Relaxed surfaces of Cs6K6Ta6Ge8Si4O45 (P3)

Miller indices refer to the conventional cell with roughly a = 5.6 Å, c = 43.8 Å. A slab's termination, or an adsorbate's site, needn't be the most stable one. Unless it was free, the lattice is the bulk crystal's, which may come from another functional.

A (10-10) slab (18 Cs, 24 Ge, 18 K, 135 O, 12 Si and 18 Ta atoms), relaxed in r2SCAN with the first 83 atoms held:
225
Lattice="5.5573 0 0 0 44.7158 0 0 0 30.9694" pbc="T T F"
O 1.227 2.246 12.837
O 1.308 10.59 13.003
O 1.417 19.383 13.042
O 4.142 19.383 13.04
O 1.344 27.601 13.082
O 4.212 27.601 13.084
O 4.162 10.59 13.154
O 4.059 2.246 13.307
O 2.777 25.312 13.819
Ta 0 3.413 13.859
Cs 0 7.625 13.859
Ta 0 11.772 13.859
Cs 0 15.498 13.859
O 2.779 17.115 13.913
Ge 0 20.03 13.859
O 0 21.718 13.859
K 0 24.314 13.859
Si 0 28.078 13.859
O 0 29.726 13.859
Si 0 31.359 13.859
O 2.783 34.108 13.893
K 0 35.291 13.859
O 0 37.85 13.859
Ge 0 39.554 13.859
O 2.503 42.457 13.889
O 1.512 4.549 14.396
O 3.998 40.139 14.435
O 1.46 12.88 14.641
O 1.344 31.837 14.632
O 4.216 31.837 14.636
O 4.15 12.88 14.732
O 4.336 4.549 14.899
O 1.279 40.139 14.922
O 0.272 2.246 15.433
O 0.087 10.59 15.42
O 0.001 27.601 15.411
Cs 2.779 0.394 15.463
Ge 2.779 5.162 15.463
O 2.779 6.859 15.463
K 2.779 9.485 15.463
Si 2.779 13.354 15.463
O 2.779 15.002 15.463
Si 2.779 16.634 15.463
O 5.556 19.383 15.494
K 2.779 20.467 15.463
O 2.779 23.003 15.463
Ge 2.779 24.698 15.463
Ta 2.779 32.949 15.463
Cs 2.779 37.182 15.463
Ta 2.779 41.302 15.463
O 4.28 42.457 16.012
O 1.436 17.115 16.237
O 4.12 17.115 16.239
O 1.417 34.108 16.245
O 1.355 25.312 16.287
O 4.203 25.312 16.284
O 4.136 34.108 16.252
O 1.553 42.457 16.489
O 2.726 12.88 17.016
O 3.06 40.139 17.033
O 0 0.004 17.067
Ge 0 1.764 17.067
O 2.488 4.549 17.094
K 0 5.794 17.067
O 0 8.299 17.067
Ge 0 9.996 17.067
Ta 0 18.227 17.067
Cs 0 22.397 17.067
Ta 0 26.491 17.067
Cs 0 30.217 17.067
O 2.777 31.837 17.121
Ge 0 34.738 17.067
O 0 36.429 17.067
K 0 38.979 17.067
Ge 0 42.954 17.067
O 4.006 2.246 17.65
O 4.087 10.59 17.815
O 1.363 19.383 17.853
O 4.196 19.383 17.855
O 1.434 27.601 17.896
O 4.123 27.601 17.895
O 1.383 10.59 17.967
O 1.28 2.246 18.12
O 2.286 19.322 7.688
O 2.506 2.974 7.867
O 2.838 11.462 7.908
O 2.781 27.143 7.935
Cs 2.659 16.619 8.126
K 2.874 24.501 8.304
Cs 2.519 43.428 8.662
K 2.724 35.027 8.842
O 2.546 37.677 8.773
O 0.031 24.822 8.873
O 2.624 29.7 8.852
Cs 2.804 7.581 9.033
Ge 2.823 20.177 8.99
O 5.23 42.271 8.999
O 5.437 17.143 9.131
Si 2.744 28.076 9.127
O 5.536 34.124 9.115
O 3.324 21.738 9.294
Ge 2.751 39.251 9.28
O 4.602 4.456 9.396
Ta 2.951 3.511 9.456
Ta 2.568 12.078 9.512
Si 2.85 31.148 9.458
O 0.772 12.64 9.716
O 4.314 31.6 9.684
O 1.486 40.3 9.695
O 1.603 31.98 9.84
O 4.269 39.729 9.896
O 3.858 13.331 10.05
O 1.744 4.817 10.15
O 5.476 6.971 10.408
Ge 0.025 24.615 10.539
Ta 5.432 41.361 10.531
O 2.984 2.054 10.619
Ge 0.071 5.283 10.593
O 2.834 10.545 10.588
Si 5.53 16.715 10.623
O 2.83 19.316 10.57
K 5.54 20.758 10.625
Ta 5.518 33.096 10.584
Si 5.346 13.517 10.721
O 2.806 27.88 10.678
Cs 0.013 37.146 10.707
K 5.529 9.505 10.813
O 0.188 15.034 10.764
O 1.42 25.503 11.342
O 3.906 33.887 11.275
O 1.142 42.685 11.278
O 0.079 23.126 11.375
O 4.154 25.456 11.36
O 3.856 42.088 11.401
O 4.191 17.023 11.527
O 1.305 17.175 11.469
O 1.158 34.271 11.572
O 2.774 8.293 12.111
O 5.299 4.671 12.2
O 5.422 12.817 12.168
Ta 2.777 18.226 12.186
Cs 2.823 22.464 12.218
Ta 2.791 26.437 12.194
O 2.926 36.413 12.208
O 0.257 40.119 12.208
Ge 2.566 42.886 12.241
Ge 2.766 1.607 12.329
Ge 2.775 9.973 12.314
O 0.007 31.84 12.32
Ge 2.717 34.731 12.251
O 2.936 44.619 12.263
K 2.778 39.071 12.413
K 2.842 5.797 12.492
Cs 2.777 30.171 12.5
K 2.714 24.269 18.479
K 2.724 35.522 18.48
Cs 2.85 15.349 18.596
Ge 2.781 20.061 18.591
Si 2.778 28.189 18.563
O 2.774 29.782 18.593
Ta 2.767 3.398 18.655
Ta 2.776 11.781 18.713
Si 2.794 31.439 18.678
O 0.007 34.152 18.715
Ge 2.933 39.688 18.721
O 5.318 42.351 18.675
O 0.03 17.211 18.821
O 2.812 21.742 18.751
O 0.008 25.25 18.771
O 2.294 38.113 18.867
Cs 2.432 7.746 19.064
O 4.258 12.909 19.327
O 1.386 13.02 19.314
O 2.792 44.072 19.26
O 4.372 4.314 19.365
O 1.7 4.931 19.444
O 4.554 39.795 19.388
O 4.138 31.842 19.453
O 1.481 31.884 19.478
O 1.968 40.962 19.519
K 0.007 20.528 20.085
Ge 2.545 42.673 20.126
Si 0.038 13.267 20.239
O 5.478 14.983 20.248
O 2.774 27.758 20.161
Si 0.088 16.54 20.293
O 2.778 19.537 20.327
Cs 5.405 0.577 20.425
O 2.778 10.743 20.362
Ge 5.434 24.673 20.42
Ta 0.012 32.901 20.377
Ta 5.491 41.263 20.446
O 2.409 2.74 20.512
K 5.465 10.132 20.498
O 4.951 6.944 20.551
Cs 0.01 37.256 20.584
O 0.183 23.017 20.656
Ge 4.638 5.306 20.816
O 3.766 25.032 20.994
Ge 1.853 4.324 21.102
O 1.479 16.967 21.053
O 4.149 34.144 21.148
O 3.876 42.02 21.143
O 1.357 34.227 21.153
O 1.115 42.665 21.175
O 4.54 17.301 21.252
Ta 2.873 18.108 21.548
O 0.879 25.675 21.503
Ta 2.601 26.462 21.489
O 0.12 12.576 21.612
Ge 2.779 34.985 21.696
O 0.275 40.003 21.715
O 0.031 31.813 21.808
O 0.302 4.472 21.875
O 3.191 5.121 21.899
Ge 2.728 10.013 21.998
O 1.492 8.898 22.063
Cs 2.761 22.248 22.095
Cs 2.827 30.745 22.217
K 2.842 39.703 22.249
O 2.815 36.542 22.258
O 4.135 10.02 22.863
O 2.971 27.195 23.022
K 5.165 7.663 23.14
O 2.714 18.97 23.064

A (01-13) slab (18 Cs, 24 Ge, 18 K, 135 O, 12 Si and 18 Ta atoms), relaxed in r2SCAN with the first 126 atoms held:
225
Lattice="5.5573 0 0 -2.7786 46.989 0 0 0 32.5894" pbc="T T F"
O 2.779 6.419 12.551
O 1.308 8.829 12.559
Si 2.779 27.213 12.58
Ta 0 32.341 12.61
O 4.162 8.875 12.702
Cs 0 21.313 12.799
O 2.503 42.384 12.77
O 3.05 0.157 12.855
Ta 0 10.217 13.01
Si 2.779 15.337 13.043
O -1.362 33.684 12.997
O 1.358 33.687 13.004
O 2.779 36.145 13.067
K 2.779 4.035 13.32
O 1.46 11.511 13.414
O -0.002 24.568 13.392
O 4.15 11.539 13.501
O 2.779 13.783 13.544
Cs 2.779 45.392 13.453
O 1.436 16.032 13.632
O 4.12 16.032 13.633
Ge 2.779 34.536 13.587
Ge 0 39.612 13.633
O 5.267 2.858 13.728
K 2.779 23.63 13.736
O -1.56 40.346 14.002
Si 2.779 12.215 14.051
Ta 0 17.346 14.08
O 2.78 27.236 14.204
O 0 37.991 14.157
Cs 0 6.27 14.284
O 1.363 18.687 14.472
O 4.196 18.688 14.474
O 2.779 21.16 14.534
O -0.002 31.792 14.529
O 1.279 40.495 14.465
Ge 2.779 0.2 14.559
Ta 2.779 41.769 14.623
O -1.278 43.037 14.79
O 0.087 9.571 14.859
K 0 35.555 14.943
O 1.227 0.838 14.964
Cs 2.779 30.234 14.976
Ge 2.779 19.554 15.053
Ge 0 24.489 15.145
O 0 45.514 15.099
K 2.779 8.533 15.24
O 1.553 43.183 15.244
O 2.783 34.441 15.339
O 4.059 0.982 15.412
Ta 0 2.262 15.579
Ge 0 43.834 15.642
O 1.512 3.508 15.741
O 2.726 12.241 15.674
O 0 22.876 15.666
O -1.423 25.326 15.74
O 1.425 25.325 15.737
Cs 2.779 37.848 15.889
O 2.779 6.034 16.046
O 0.001 16.796 16
Ta 2.779 26.688 16.121
O 4.336 3.663 16.22
Si 0 31.813 16.152
Cs 2.779 15.241 16.445
K 0 20.463 16.445
O 3.06 41.144 16.474
Ge 2.779 4.419 16.568
Ge 0 9.513 16.609
O -1.345 27.999 16.568
O 1.344 27.999 16.567
O 0 30.259 16.653
O -1.342 32.507 16.744
O 1.344 32.506 16.741
O 2.777 19.441 16.808
K 0 40.051 16.863
O 0 7.897 17.131
O 4.087 10.307 17.138
Si 0 28.691 17.16
Ta 2.779 33.819 17.19
O 1.383 10.354 17.282
O -0.275 43.863 17.35
O 0.272 1.635 17.435
Cs 2.779 22.792 17.379
Ta 2.779 11.695 17.59
Si 0 16.815 17.623
O -1.421 35.165 17.584
O 1.417 35.163 17.577
O 0 37.624 17.647
K 0 5.514 17.9
O 4.239 12.99 17.994
O 2.777 26.047 17.972
Cs 0 46.871 18.033
O 1.371 13.018 18.081
O 0 15.262 18.124
O 1.342 17.511 18.213
O 4.215 17.511 18.212
Ge 0 36.015 18.167
Ge 2.779 41.091 18.213
O 2.488 4.337 18.308
K 0 25.109 18.316
Si 0 13.694 18.631
O 1.219 41.825 18.582
Ta 2.779 18.824 18.66
O 2.779 39.47 18.737
O 0.001 28.714 18.784
Cs 2.779 7.749 18.864
O -1.5 41.974 19.045
Ge 0 1.679 19.138
O 1.417 20.166 19.054
O 4.142 20.166 19.052
O 0 22.639 19.114
O 2.777 33.271 19.109
Ta 0 43.248 19.203
O 2.866 11.05 19.439
O 1.501 44.516 19.37
O 4.006 2.317 19.544
K 2.779 37.034 19.523
Ge 0 21.033 19.633
Cs 0 31.713 19.556
O 0 0.004 19.679
Ge 2.779 25.967 19.725
K 0 10.012 19.82
O -1.226 44.662 19.824
O 0.004 35.919 19.919
O 1.28 2.461 19.992
Ta 2.779 3.74 20.159
O -0.405 40.779 8.262
Cs -0.021 43.604 8.327
O 2.422 1.178 9.144
O 2.549 36.206 9.236
Ge 2.738 37.856 9.289
O 1.449 38.949 9.49
O 0.001 25.935 9.731
Cs 0.003 28.916 9.842
O -1.315 38.5 9.801
Ta -0.119 40.179 9.899
O 2.783 30.472 10.023
K 2.748 33.186 10.097
O 2.958 43.796 10.239
O 1.097 41.752 10.288
Ge 2.727 45.52 10.342
O 1.152 46.06 10.263
Ge 2.775 22.905 10.73
O -1.662 41.134 10.702
Ta 2.765 0.882 10.826
O 2.784 21.241 10.753
O -0.004 32.88 10.827
O -1.449 46.289 10.864
Ge 2.58 42.172 11.041
O 4.368 1.918 11.112
O -1.373 23.782 11.119
O 1.355 23.767 11.112
Cs 0.003 36.024 11.164
O -0.063 10.833 11.297
Cs 0.004 13.781 11.316
Ta -0.001 25.302 11.389
O 2.779 15.438 11.454
K 2.78 18.263 11.554
Si 2.782 30.32 11.603
O 1.567 2.143 11.697
O -0.039 4.584 11.764
Ge 0.004 2.889 11.927
O 0.304 39.596 11.924
O -1.445 26.492 12.022
O 1.454 26.476 12.022
O 2.769 28.752 12.07
Ge 2.766 8.031 12.241
O -0.001 17.959 12.323
O -1.439 30.976 12.271
O 1.453 30.994 12.266
K 2.809 38.63 12.325
Ge -2.673 45.337 19.523
O 4.083 5.405 20.008
O 1.181 26.536 20.229
O -0.064 13.609 20.275
O 3.064 24.414 20.325
O 3.914 27.084 20.436
Cs -0.065 39.355 20.441
O 2.783 18.278 20.637
Si 2.759 33.297 20.736
Ta 0.014 27.961 20.792
O 1.268 4.846 20.944
Cs 0.009 16.876 20.922
O 0.279 42.761 20.946
O 1.624 29.263 21.114
Ge 2.735 10.833 21.154
Si 2.899 30.124 21.19
O 2.677 31.681 21.165
K 2.773 22.141 21.279
O -1.19 29.65 21.308
O 1.399 33.927 21.326
Ge 5.113 5.099 21.437
O -0.015 21.041 21.411
O -1.396 33.813 21.356
K 2.652 41.57 21.443
Ta -0.061 35.293 21.648
O 2.808 9.197 21.677
O 1.199 11.491 21.709
O 3.879 3.815 21.829
O 2.647 38.771 21.87
O 3.995 11.747 21.978
Ta -0.024 12.922 22.2
Cs -0.009 24.262 22.16
O -1.521 36.329 22.237
Si 2.772 18.366 22.256
O 1.557 14.272 22.489
Si 2.829 15.158 22.534
O 0.07 27.427 22.517
O 1.227 36.36 22.49
O -0.366 6.394 22.571
K 2.471 6.469 22.57
O 4.227 14.494 22.66
O 2.704 16.696 22.657
O 1.384 18.911 22.837
O 4.178 18.847 22.854
K 2.778 26.517 22.994
Ge 2.704 37.427 22.965
Ta -0.024 20.388 23.149
Cs -0.179 9.116 23.325
O 2.763 23.819 23.504
O 4.12 21.367 23.829
O 1.329 21.408 23.881
O 0.086 12.516 23.978
K 2.787 12.461 24.343
Ge 2.758 22.502 24.647

A (0001) slab (6 Cs, 8 Ge, 6 K, 45 O, 4 Si and 6 Ta atoms), relaxed in r2SCAN with the first 60 atoms held:
75
Lattice="5.5573 0 0 -2.7786 4.8127 0 0 0 60.4172" pbc="T T F"
O 0.001 1.656 13.394
O -1.345 3.984 13.394
O 1.344 3.986 13.394
Si 0 3.208 13.871
O 0 3.208 15.519
Cs 0 0 16.01
Si 0 3.208 17.152
O -1.342 2.431 17.63
O 1.344 2.435 17.63
O -0.002 4.759 17.63
Ta 2.779 1.604 18.742
O 1.417 0.823 19.902
O 4.136 0.816 19.902
O 2.783 3.174 19.902
Ge 0 0 20.531
K 0 3.208 21.084
O 0 0 22.222
Cs 2.779 1.604 22.975
O 0 3.208 23.644
K 0 0 24.773
Ge 0 3.208 25.347
O 3.06 0.035 25.932
O 1.279 2.146 25.932
O 3.998 2.632 25.932
Ta 2.779 1.604 27.096
O 1.553 0.579 28.251
O 4.28 1.055 28.251
O 2.503 3.178 28.251
Ge 0 0 28.747
O 0 0 30.513
Cs 2.779 1.604 30.903
Ge 0 0 32.274
O 0.272 1.635 32.756
O -1.499 3.76 32.756
O 1.227 4.231 32.756
Ta 0 3.208 33.922
O -1.221 2.168 35.058
O 1.512 2.671 35.058
O -0.29 4.786 35.058
Ge 2.779 1.604 35.671
K 0 0 36.303
O 2.779 1.604 37.368
Cs 0 3.208 38.134
O 0 0 38.808
K 2.779 1.604 39.994
Ge 0 0 40.506
O 0.087 1.647 41.099
O -1.396 3.914 41.099
O 1.308 4.065 41.099
Ta 0 3.208 42.281
O 2.726 0.051 43.389
O 4.15 2.335 43.389
O 1.46 2.426 43.389
Si 2.779 1.604 43.863
O 2.779 1.604 45.511
Cs 0 3.208 46.007
Si 2.779 1.604 47.143
O 1.436 0.83 47.624
O 4.12 0.829 47.624
O 2.779 3.154 47.624
Cs 0 0 8.198
O 2.779 1.604 8.737
Ge 2.779 1.604 10.441
K 0 3.208 10.703
O 1.355 0.781 11.074
O 4.203 0.783 11.074
O 2.778 3.249 11.074
Ta 0 0 12.295
Ta 0 0 48.754
O -0.005 1.575 49.884
O -1.412 4.029 49.884
O 1.417 4.021 49.884
Ge 0 3.208 50.496
K 2.779 1.604 51.66
O 0 3.208 52.205

A (01-11) slab (18 Cs, 24 Ge, 18 K, 135 O, 12 Si and 18 Ta atoms), relaxed in r2SCAN with the first 89 atoms held:
225
Lattice="5.5573 0 0 -2.7786 44.9741 0 0 0 30.6474" pbc="T T F"
O 2.779 8.766 12.547
Cs 2.779 37.826 12.647
O -1.278 43.131 12.628
O 0 22.28 12.707
K 2.779 6.276 12.816
Ge 0 20.601 12.887
O -0.29 5.041 12.975
O 1.308 11.124 13.046
Ta 2.779 33.618 13.1
O 1.553 43.182 13.102
Ge 2.779 2.269 13.247
O 4.162 11.14 13.196
O 2.779 17.709 13.253
O 2.779 0.519 13.435
Cs 0 16.095 13.372
O 0.001 28.295 13.62
Ge 0 43.737 13.624
O 1.227 2.811 13.774
Ta 0 12.391 13.771
O -1.421 34.855 13.76
O 1.417 34.855 13.753
O -2.498 40.935 13.891
Ge 2.779 25.414 13.983
K 0 39.786 14.049
O 4.059 2.861 14.242
Cs 0 8.268 14.215
O 2.779 23.729 14.164
O 0 37.249 14.322
O 1.46 13.576 14.43
K 2.779 21.208 14.435
O 4.15 13.586 14.52
Ge 0 35.569 14.503
O -0.001 20.134 14.582
Ta 0 4.08 14.665
O -1.354 26.112 14.733
O 1.355 26.113 14.736
Si 2.779 17.397 14.846
O 2.777 32.69 14.867
O 2.779 15.774 15.02
Cs 0 31.073 14.987
O 1.512 5.267 15.078
Si 2.779 14.135 15.197
O -0.275 43.419 15.302
O 0.087 11.383 15.45
Ta 0 27.369 15.386
O 4.336 5.321 15.578
K 2.779 10.288 15.611
O 1.436 17.958 15.564
O 4.12 17.958 15.565
Ge 2.779 40.529 15.583
Cs 0 23.298 15.824
O 2.779 38.835 15.765
O 2.779 7.678 15.892
K 2.779 36.29 16.039
Ge 2.779 5.991 16.073
O -1.435 28.561 16.09
O 1.434 28.561 16.091
O 1.219 41.172 16.093
O 0.004 35.118 16.2
Ta 0 19.153 16.27
O 0.272 3.089 16.355
Si 2.779 32.38 16.46
Cs 2.779 1.25 16.583
O 2.779 30.757 16.635
O -1.5 41.224 16.577
O 2.726 13.83 16.791
Si 2.779 29.119 16.811
O 1.363 20.386 16.927
O 4.196 20.386 16.93
Ta 0 42.438 16.991
O -0.002 26.364 17.067
Ge 0 10.969 17.151
K 2.779 25.376 17.214
O -1.435 32.938 17.178
O 1.437 32.939 17.181
O 0 9.281 17.333
Cs 0 38.342 17.432
O 1.501 43.646 17.413
O 2.779 22.795 17.492
K 0 6.791 17.601
Ge 2.779 21.117 17.672
O 2.488 5.556 17.76
O 4.087 11.639 17.831
Ta 0 34.133 17.885
O -1.226 43.697 17.887
Ge 0 2.784 18.032
O 1.383 11.655 17.981
O 0.001 18.224 18.038
Cs 2.779 16.611 18.157
O 2.572 13.065 7.579
O -2.553 42.378 7.655
Cs 2.79 16.071 7.954
O 2.176 4.683 8.411
O 2.078 10.483 8.427
O 5.023 0.116 8.505
O -0.006 17.29 8.525
K 2.909 39.981 8.639
O -1.782 34.221 8.698
Ge -0.029 1.753 8.794
O 4.243 2.8 8.848
O 0.002 23 8.903
Ta -0.123 33.495 8.926
O 1.174 34.775 8.92
Ge 2.678 43.423 8.871
Cs 2.733 7.478 8.974
O 2.78 27.7 8.97
O 1.606 1.908 9.098
Ta 2.339 12.174 9.125
K 0.075 37.365 9.13
O 0.202 39.955 9.081
K 0.001 20.039 9.178
Ge -0.002 24.597 9.355
O 2.955 36.909 9.5
Ta 2.619 3.691 9.794
O 0.609 12.64 9.765
O 2.78 19.583 9.783
Ge 2.724 35.278 9.768
O -1.402 25.369 9.944
O 1.393 25.376 9.946
Cs 2.779 30.276 9.921
O 3.66 13.385 10.043
Si -0.01 16.86 10.054
O 0.028 15.209 10.222
O 0.036 32.14 10.154
Si -0.392 13.677 10.531
Ta 2.778 26.776 10.485
O 2.54 43.175 10.538
O 3.797 5.046 10.595
K 0.07 9.71 10.57
O 3.042 10.89 10.657
O 0.994 4.062 10.798
O 1.318 17.411 10.823
O 4.209 17.379 10.827
Ge -0.018 39.996 10.779
Cs 2.777 22.571 10.901
O 0.365 6.954 10.953
Ge -0.126 5.343 11.21
O -1.595 40.768 11.203
O -1.336 27.924 11.315
O 1.34 27.934 11.315
O 2.738 34.482 11.287
Ta 2.776 18.677 11.353
O -0.026 38.438 11.502
O 3.083 2.482 11.57
O 1.241 40.91 11.67
O -0.009 30.154 11.779
Si 0.008 31.759 11.805
Cs 0.012 0.81 11.959
Si 0 28.49 12.008
O -0.165 13.392 12.116
O 1.434 19.91 12.181
O 4.14 19.895 12.166
Ta 2.779 41.914 12.191
Ge 2.795 10.455 12.327
O 2.775 25.725 12.288
O 1.363 32.338 12.432
O -1.349 32.367 12.403
K -0.001 24.913 12.513
O 5.425 1.052 18.135
Ge 2.792 44.319 18.291
O 2.795 28.754 18.399
Ta 2.75 12.946 18.476
O 2.799 37.704 18.528
O 4.068 3.426 18.644
O -1.362 35.279 18.647
Cs 2.687 8.798 18.734
Ge -0.051 25.907 18.74
O 1.365 35.285 18.655
K 2.688 40.109 18.657
O 0.269 41.523 18.797
O 1.417 3.172 19.022
O 1.382 14.259 18.992
O 0.208 24.247 18.963
O 4.25 14.034 19.21
K -0.006 21.839 19.2
Ge 2.786 36.166 19.297
O -1.615 26.355 19.409
Ta 2.737 4.687 19.452
O 2.806 20.787 19.461
O -0.005 33.004 19.547
O 4.011 6.324 19.568
Si -0.006 17.83 19.624
O 1.147 26.802 19.648
Cs 2.775 31.842 19.769
Si 0.067 14.582 19.859
O -0.067 16.217 19.914
O 2.552 44.209 20.047
Ta 2.758 27.693 20.201
O 1.14 5.454 20.332
O 2.561 12.16 20.334
O 1.41 18.322 20.284
O 4.207 18.463 20.302
K -0.589 11.169 20.467
Ge -0.054 41.052 20.461
Cs 2.676 23.868 20.76
O -1.118 28.782 20.808
O 0.195 39.427 20.804
O -1.742 41.571 20.849
Ta 2.734 19.628 20.895
O 1.568 29.235 20.95
Ge 5.022 5.861 20.961
Si 0.096 29.727 21.003
O 2.794 36.318 21.004
O 3.869 4.432 21.118
Si -0.027 32.902 21.181
O 0.301 13.781 21.286
K 0.04 35.882 21.276
O -0.17 31.212 21.373
Ta 2.598 42.912 21.399
Cs 0.001 1.98 21.569
O 0.892 42.131 21.551
Ge 1.695 12.683 21.816
O 1.246 20.457 21.798
O 2.762 26.832 21.803
O -0.181 22.919 21.949
O 1.269 33.478 21.889
O -1.26 33.616 21.877
K -0.074 26.296 22.088
O -0.388 7.02 22.183
O 3.946 20.405 22.155
Cs 2.843 38.704 22.169
O 1.05 11.243 22.494
Ge -0.116 21.336 22.573
O -2.54 43.82 22.836
K 1.248 8.678 23.084

A (01-11) slab (18 Cs, 24 Ge, 18 K, 135 O, 12 Si and 18 Ta atoms), relaxed in r2SCAN with the first 89 atoms held:
225
Lattice="5.5573 0 0 -2.7786 44.9741 0 0 0 30.6474" pbc="T T F"
O 2.779 8.766 12.547
Cs 2.779 37.826 12.647
O -1.278 43.131 12.628
O 0 22.28 12.707
K 2.779 6.276 12.816
Ge 0 20.601 12.887
O -0.29 5.041 12.975
O 1.308 11.124 13.046
Ta 2.779 33.618 13.1
O 1.553 43.182 13.102
Ge 2.779 2.269 13.247
O 4.162 11.14 13.196
O 2.779 17.709 13.253
O 2.779 0.519 13.435
Cs 0 16.095 13.372
O 0.001 28.295 13.62
Ge 0 43.737 13.624
O 1.227 2.811 13.774
Ta 0 12.391 13.771
O -1.421 34.855 13.76
O 1.417 34.855 13.753
O -2.498 40.935 13.891
Ge 2.779 25.414 13.983
K 0 39.786 14.049
O 4.059 2.861 14.242
Cs 0 8.268 14.215
O 2.779 23.729 14.164
O 0 37.249 14.322
O 1.46 13.576 14.43
K 2.779 21.208 14.435
O 4.15 13.586 14.52
Ge 0 35.569 14.503
O -0.001 20.134 14.582
Ta 0 4.08 14.665
O -1.354 26.112 14.733
O 1.355 26.113 14.736
Si 2.779 17.397 14.846
O 2.777 32.69 14.867
O 2.779 15.774 15.02
Cs 0 31.073 14.987
O 1.512 5.267 15.078
Si 2.779 14.135 15.197
O -0.275 43.419 15.302
O 0.087 11.383 15.45
Ta 0 27.369 15.386
O 4.336 5.321 15.578
K 2.779 10.288 15.611
O 1.436 17.958 15.564
O 4.12 17.958 15.565
Ge 2.779 40.529 15.583
Cs 0 23.298 15.824
O 2.779 38.835 15.765
O 2.779 7.678 15.892
K 2.779 36.29 16.039
Ge 2.779 5.991 16.073
O -1.435 28.561 16.09
O 1.434 28.561 16.091
O 1.219 41.172 16.093
O 0.004 35.118 16.2
Ta 0 19.153 16.27
O 0.272 3.089 16.355
Si 2.779 32.38 16.46
Cs 2.779 1.25 16.583
O 2.779 30.757 16.635
O -1.5 41.224 16.577
O 2.726 13.83 16.791
Si 2.779 29.119 16.811
O 1.363 20.386 16.927
O 4.196 20.386 16.93
Ta 0 42.438 16.991
O -0.002 26.364 17.067
Ge 0 10.969 17.151
K 2.779 25.376 17.214
O -1.435 32.938 17.178
O 1.437 32.939 17.181
O 0 9.281 17.333
Cs 0 38.342 17.432
O 1.501 43.646 17.413
O 2.779 22.795 17.492
K 0 6.791 17.601
Ge 2.779 21.117 17.672
O 2.488 5.556 17.76
O 4.087 11.639 17.831
Ta 0 34.133 17.885
O -1.226 43.697 17.887
Ge 0 2.784 18.032
O 1.383 11.655 17.981
O 0.001 18.224 18.038
Cs 2.779 16.611 18.157
O 2.622 12.989 7.579
O -2.557 42.368 7.658
Cs 2.784 16.02 7.973
O 2.173 4.674 8.409
O 5.023 0.11 8.498
O 2.002 10.448 8.478
O -0.005 17.291 8.523
K 2.909 39.972 8.64
O -1.787 34.223 8.694
Ge -0.029 1.747 8.793
O 4.241 2.792 8.849
O 0.001 23.002 8.903
Ta -0.127 33.503 8.935
O 1.17 34.783 8.926
Ge 2.677 43.418 8.87
Cs 2.734 7.469 8.964
O 2.78 27.701 8.969
O 1.606 1.9 9.098
Ta 2.33 12.146 9.141
K 0.074 37.363 9.129
O 0.202 39.953 9.082
K -0.004 20.036 9.162
Ge -0.002 24.599 9.354
O 2.957 36.911 9.505
Ta 2.618 3.684 9.794
O 0.608 12.669 9.752
O 2.772 19.597 9.789
Ge 2.724 35.279 9.768
O -1.403 25.37 9.942
O 1.394 25.378 9.944
Cs 2.778 30.281 9.919
O 3.647 13.382 10.053
Si -0.012 16.866 10.053
O 0.007 15.218 10.229
O 0.034 32.138 10.154
Si -0.404 13.682 10.532
Ta 2.778 26.778 10.484
O 2.54 43.174 10.538
O 3.795 5.039 10.595
K 0.07 9.677 10.574
O 3.064 10.883 10.658
O 0.991 4.053 10.797
O 1.318 17.412 10.824
O 4.208 17.396 10.821
Ge -0.018 39.998 10.78
O 0.367 6.945 10.947
Cs 2.777 22.571 10.894
Ge -0.127 5.336 11.209
O -1.596 40.767 11.204
O -1.335 27.921 11.316
O 1.34 27.932 11.316
O 2.74 34.482 11.288
Ta 2.773 18.679 11.354
O -0.026 38.439 11.503
O 3.083 2.478 11.569
O 1.241 40.909 11.67
O -0.009 30.153 11.779
Si 0.008 31.759 11.804
Cs 0.013 0.812 11.959
Si 0 28.49 12.009
O -0.164 13.391 12.114
O 1.435 19.911 12.187
O 4.136 19.901 12.17
Ta 2.779 41.915 12.192
Ge 2.796 10.455 12.329
O 2.775 25.718 12.286
O 1.363 32.338 12.432
O -1.349 32.366 12.404
K -0.001 24.915 12.513
O 5.425 1.051 18.131
Ge 2.792 44.32 18.291
O 2.795 28.751 18.398
Ta 2.749 12.948 18.478
O 2.799 37.704 18.527
O 4.068 3.425 18.643
O -1.361 35.28 18.647
Cs 2.688 8.804 18.739
Ge -0.05 25.898 18.738
O 1.365 35.285 18.656
K 2.688 40.11 18.659
O 0.269 41.523 18.796
O 1.418 3.169 19.02
O 1.38 14.259 18.987
O 0.21 24.238 18.956
O 4.25 14.038 19.21
K -0.006 21.827 19.224
Ge 2.786 36.166 19.297
O -1.615 26.345 19.406
Ta 2.737 4.686 19.452
O 2.802 20.789 19.456
O -0.005 33.002 19.545
O 4.01 6.322 19.57
Si -0.007 17.835 19.627
O 1.148 26.795 19.645
Cs 2.775 31.83 19.769
Si 0.068 14.585 19.858
O -0.059 16.219 19.914
O 2.553 44.211 20.047
Ta 2.76 27.68 20.203
O 1.139 5.449 20.331
O 2.563 12.167 20.336
O 1.402 18.341 20.289
O 4.197 18.455 20.299
K -0.583 11.183 20.462
Ge -0.053 41.054 20.461
Cs 2.687 23.848 20.759
O -1.115 28.764 20.811
O 0.196 39.428 20.803
O -1.741 41.573 20.848
Ta 2.739 19.64 20.899
Ge 5.022 5.858 20.963
O 1.573 29.225 20.953
Si 0.098 29.709 21.004
O 2.795 36.32 21.004
O 3.868 4.428 21.117
Si -0.025 32.887 21.177
O 0.303 13.782 21.282
K 0.042 35.869 21.277
O -0.173 31.198 21.36
Ta 2.598 42.914 21.398
O 0.892 42.133 21.55
Cs 0.007 1.985 21.571
Ge 1.697 12.686 21.823
O 1.275 20.485 21.815
O 2.761 26.815 21.801
O 1.272 33.454 21.888
O -1.253 33.604 21.877
O -0.151 22.948 21.964
O 3.985 20.435 22.109
K -0.073 26.229 22.083
O -0.387 7.012 22.188
Cs 2.844 38.705 22.171
O 1.048 11.239 22.487
Ge -0.093 21.364 22.597
O -2.54 43.82 22.836
K 1.23 8.687 23.093
